Relaxed structures: P63/mmc Cd(0001) on Pm-3m SrTl(100)

15 cells of Cd(0001) on 7 of SrTl(100), with [1-210] along [012]; the film is strained by +1.2% and −2.6% in the plane and +1.8% along its normal. The learned potential PET-MAD placed the film on the substrate, for up to three pairs of terminations. DFT then relaxed up to 6 Å on each side of the interface, with the rest of the substrate held and the rest of the film rigid, and the same atoms of each slab alone.

The interface (Cd75Sr21Tl21), relaxed in r2SCAN+rVV10:
117
Lattice="4.033 8.0661 0 -12.0991 4.033 0 0 0 38.4" pbc="T T F"
Tl -6.041 2.014 7.153
Tl -2.008 2.014 7.153
Tl -10.074 6.046 7.153
Tl -6.041 6.046 7.153
Tl -2.008 6.046 7.153
Tl 2.025 6.046 7.153
Tl -6.041 10.08 7.153
Sr -12.093 4.034 9.111
Sr -8.06 4.034 9.111
Sr -4.027 4.034 9.111
Sr 0.006 4.034 9.111
Sr -8.06 8.067 9.111
Sr -4.027 8.067 9.111
Sr 0.006 8.067 9.111
Tl -6.045 2.018 11.066
Tl -2.012 2.018 11.066
Tl -10.078 6.051 11.066
Tl -6.045 6.051 11.066
Tl -2.012 6.051 11.066
Tl 2.021 6.051 11.066
Tl -6.045 10.084 11.066
Sr -8.064 4.03 13.122
Sr -0.032 4.033 13.118
Sr -4.024 4.06 13.133
Sr -3.975 8.034 13.136
Sr -8.116 8.092 13.134
Sr 0.039 8.056 13.12
Sr -8.069 12.062 13.135
Tl -2.014 2.011 15.116
Tl -10.094 6.054 15.126
Tl -2.002 10.066 15.134
Tl -6.08 6.207 15.167
Tl -6.012 9.902 15.176
Tl 1.865 5.938 15.316
Tl -1.86 6.127 15.308
Sr -8.072 4.022 17.003
Sr -4.027 4.197 16.991
Sr -8.069 11.91 16.99
Sr -0.033 3.758 17.205
Sr 0.038 8.3 17.194
Sr -8.12 7.968 17.287
Sr -3.971 8.126 17.291
Cd -1.614 5.942 19.213
Cd 1.615 6.104 19.203
Cd -5.858 2.645 19.358
Cd -10.295 5.329 19.417
Cd -1.147 0.833 20.048
Cd -2.864 3.127 20.028
Cd -7.376 5.309 20.139
Cd -7.635 10.474 20.15
Cd -4.733 10.7 20.107
Cd -4.45 5.568 20.177
Cd -6.057 8.007 20.225
Cd 0.072 3.694 20.476
Cd -9.079 7.821 20.473
Cd -3.022 8.234 20.473
Cd -0.068 8.404 20.451
Cd -7.303 3.573 22.701
Cd -4.39 3.82 22.686
Cd 2.856 7.068 22.716
Cd -6.242 11.4 22.735
Cd 0.217 1.671 22.794
Cd -8.965 5.959 22.832
Cd -0.088 6.74 22.848
Cd -2.721 1.441 22.872
Cd -1.465 4.121 22.916
Cd -5.997 6.247 22.859
Cd -3.032 6.504 22.875
Cd -7.572 8.716 22.93
Cd -4.644 8.975 22.916
Cd -1.661 9.26 22.922
Cd 1.553 4.411 22.977
Cd -1.248 0.711 25.526
Cd -5.819 2.862 25.526
Cd -2.861 3.131 25.526
Cd 0.096 3.4 25.526
Cd -10.39 5.013 25.526
Cd -7.432 5.282 25.526
Cd -4.475 5.551 25.526
Cd -1.517 5.82 25.526
Cd 1.44 6.089 25.526
Cd -9.046 7.702 25.526
Cd -6.088 7.971 25.526
Cd -3.13 8.24 25.526
Cd -0.173 8.509 25.526
Cd -7.701 10.391 25.526
Cd -4.744 10.659 25.526
Cd -2.743 1.441 28.298
Cd 0.215 1.71 28.298
Cd -7.313 3.592 28.298
Cd -4.356 3.861 28.298
Cd -1.398 4.13 28.298
Cd 1.559 4.399 28.298
Cd -8.927 6.012 28.298
Cd -5.969 6.281 28.298
Cd -3.011 6.55 28.298
Cd -0.054 6.819 28.298
Cd 2.904 7.088 28.298
Cd -7.582 8.701 28.298
Cd -4.625 8.97 28.298
Cd -1.667 9.239 28.298
Cd -6.238 11.389 28.298
Cd -1.264 0.713 31.144
Cd -5.835 2.864 31.144
Cd -2.877 3.133 31.144
Cd 0.08 3.402 31.144
Cd -10.405 5.015 31.144
Cd -7.448 5.284 31.144
Cd -4.49 5.553 31.144
Cd -1.533 5.822 31.144
Cd 1.425 6.09 31.144
Cd -9.061 7.704 31.144
Cd -6.104 7.973 31.144
Cd -3.146 8.241 31.144
Cd -0.188 8.51 31.144
Cd -7.717 10.392 31.144
Cd -4.759 10.661 31.144

The strained slab of P63/mmc Cd(0001) alone (Cd75), relaxed in r2SCAN+rVV10:
75
Lattice="4.033 8.0661 0 -12.0991 4.033 0 0 0 25.6" pbc="T T F"
Cd -1.279 0.648 7.363
Cd -5.85 2.798 7.37
Cd -2.893 3.067 7.369
Cd 0.065 3.336 7.365
Cd -10.421 4.949 7.373
Cd -7.463 5.218 7.368
Cd -4.506 5.487 7.366
Cd -1.548 5.756 7.367
Cd 1.409 6.025 7.364
Cd -9.077 7.637 7.373
Cd -6.119 7.907 7.363
Cd -3.161 8.176 7.367
Cd -0.204 8.445 7.375
Cd -7.733 10.327 7.37
Cd -4.775 10.595 7.365
Cd -2.768 1.393 10.096
Cd 0.189 1.661 10.102
Cd -7.339 3.544 10.099
Cd -4.382 3.813 10.102
Cd -1.424 4.081 10.097
Cd 1.533 4.35 10.098
Cd -8.952 5.964 10.099
Cd -5.994 6.233 10.096
Cd -3.037 6.501 10.098
Cd -0.08 6.77 10.097
Cd 2.877 7.038 10.101
Cd -7.607 8.652 10.098
Cd -4.65 8.921 10.097
Cd -1.693 9.19 10.102
Cd -6.263 11.34 10.098
Cd -1.26 0.655 12.797
Cd -5.831 2.806 12.797
Cd -2.874 3.075 12.797
Cd 0.084 3.344 12.797
Cd -10.402 4.957 12.797
Cd -7.444 5.226 12.797
Cd -4.487 5.495 12.797
Cd -1.529 5.764 12.797
Cd 1.428 6.033 12.797
Cd -9.058 7.646 12.797
Cd -6.1 7.915 12.797
Cd -3.142 8.184 12.797
Cd -0.185 8.452 12.797
Cd -7.713 10.335 12.797
Cd -4.756 10.603 12.797
Cd -2.755 1.385 15.569
Cd 0.203 1.654 15.569
Cd -7.325 3.536 15.569
Cd -4.368 3.805 15.569
Cd -1.41 4.074 15.569
Cd 1.547 4.343 15.569
Cd -8.939 5.956 15.569
Cd -5.981 6.225 15.569
Cd -3.024 6.494 15.569
Cd -0.066 6.763 15.569
Cd 2.892 7.031 15.569
Cd -7.594 8.645 15.569
Cd -4.637 8.914 15.569
Cd -1.679 9.182 15.569
Cd -6.25 11.333 15.569
Cd -1.276 0.657 18.415
Cd -5.847 2.808 18.415
Cd -2.889 3.077 18.415
Cd 0.068 3.346 18.415
Cd -10.417 4.959 18.415
Cd -7.46 5.228 18.415
Cd -4.502 5.497 18.415
Cd -1.545 5.765 18.415
Cd 1.413 6.034 18.415
Cd -9.073 7.647 18.415
Cd -6.116 7.916 18.415
Cd -3.158 8.185 18.415
Cd -0.201 8.454 18.415
Cd -7.729 10.336 18.415
Cd -4.771 10.605 18.415

The interface (Cd75Sr21Tl21), relaxed in r2SCAN+rVV10:
117
Lattice="4.033 8.0661 0 -12.0991 4.033 0 0 0 38.4" pbc="T T F"
Sr -8.064 4.031 7.399
Sr -4.031 4.031 7.399
Sr 0.002 4.031 7.399
Sr -8.064 8.064 7.399
Sr -4.031 8.064 7.399
Sr 0.002 8.064 7.399
Sr -8.064 12.097 7.399
Tl -6.048 2.018 9.236
Tl -2.015 2.018 9.236
Tl -10.081 6.052 9.236
Tl -6.048 6.052 9.236
Tl -2.015 6.052 9.236
Tl 2.018 6.052 9.236
Tl -6.048 10.085 9.236
Sr 0 0 11.368
Sr -8.066 4.033 11.368
Sr -4.033 4.033 11.368
Sr 0 4.033 11.368
Sr -8.066 8.066 11.368
Sr -4.033 8.066 11.368
Sr 0 8.066 11.368
Tl -10.073 6.02 13.329
Tl -2.054 1.906 13.373
Tl -6.015 6.114 13.364
Tl 2.02 6.127 13.389
Tl -2 6.224 13.423
Tl -2.027 9.949 13.412
Tl -6.053 10.035 13.364
Sr 0.034 4.013 15.235
Sr -8.137 4.008 15.325
Sr -4.01 4.052 15.26
Sr -7.983 8.003 15.418
Sr -0.059 0.034 15.47
Sr -3.989 8.046 15.731
Sr -0.027 8.163 15.767
Tl 2.027 5.936 17.141
Tl -1.919 5.691 17.327
Tl -6.053 2.446 17.385
Tl -1.892 2.375 17.372
Tl -6.128 5.742 17.378
Tl -6.129 10.161 17.421
Tl -10.131 6.051 17.453
Cd 0.464 4.4 19.123
Cd -8.27 3.857 19.217
Cd -8.429 8.821 19.329
Cd -3.876 1.542 19.414
Cd -3.997 6.694 19.351
Cd 2.009 7.388 19.703
Cd -0.949 6.947 19.924
Cd -7.121 11.617 19.905
Cd -2.43 4.227 20.042
Cd -2.733 9.304 20.028
Cd -0.667 1.889 20.096
Cd -5.352 4.012 20.06
Cd -6.948 6.461 20.195
Cd -5.567 9.055 20.151
Cd -9.823 6.318 20.365
Cd 2.034 5.439 22.042
Cd -0.866 5.258 22.545
Cd 0.458 7.913 22.489
Cd -5.2 2.269 22.582
Cd -9.796 4.411 22.635
Cd -3.87 5.008 22.583
Cd -2.522 7.647 22.622
Cd 3.36 8.164 22.576
Cd -4.135 10.119 22.611
Cd -2.284 2.54 22.654
Cd -6.864 4.689 22.652
Cd -5.456 7.41 22.682
Cd -7.148 9.825 22.652
Cd 0.676 2.863 22.765
Cd -8.425 7.19 22.777
Cd -3.706 1.574 25.33
Cd -0.748 1.843 25.33
Cd -8.276 3.725 25.33
Cd -5.319 3.994 25.33
Cd -2.361 4.262 25.33
Cd 0.596 4.531 25.33
Cd -9.89 6.144 25.33
Cd -6.932 6.413 25.33
Cd -3.974 6.682 25.33
Cd -1.017 6.951 25.33
Cd 1.941 7.22 25.33
Cd -8.545 8.833 25.33
Cd -5.588 9.102 25.33
Cd -2.63 9.371 25.33
Cd -7.201 11.522 25.33
Cd -5.2 2.304 28.102
Cd -2.242 2.572 28.102
Cd 0.715 2.841 28.102
Cd -9.771 4.455 28.102
Cd -6.813 4.723 28.102
Cd -3.856 4.992 28.102
Cd -0.898 5.261 28.102
Cd 2.059 5.53 28.102
Cd -8.426 7.143 28.102
Cd -5.469 7.412 28.102
Cd -2.511 7.681 28.102
Cd 0.446 7.95 28.102
Cd 3.404 8.219 28.102
Cd -7.082 9.832 28.102
Cd -4.125 10.101 28.102
Cd -3.721 1.575 30.949
Cd -0.764 1.844 30.949
Cd -8.292 3.726 30.949
Cd -5.335 3.995 30.949
Cd -2.377 4.264 30.949
Cd 0.581 4.533 30.949
Cd -9.905 6.146 30.949
Cd -6.948 6.415 30.949
Cd -3.99 6.684 30.949
Cd -1.033 6.953 30.949
Cd 1.925 7.222 30.949
Cd -8.561 8.835 30.949
Cd -5.603 9.104 30.949
Cd -2.646 9.373 30.949
Cd -7.216 11.524 30.949
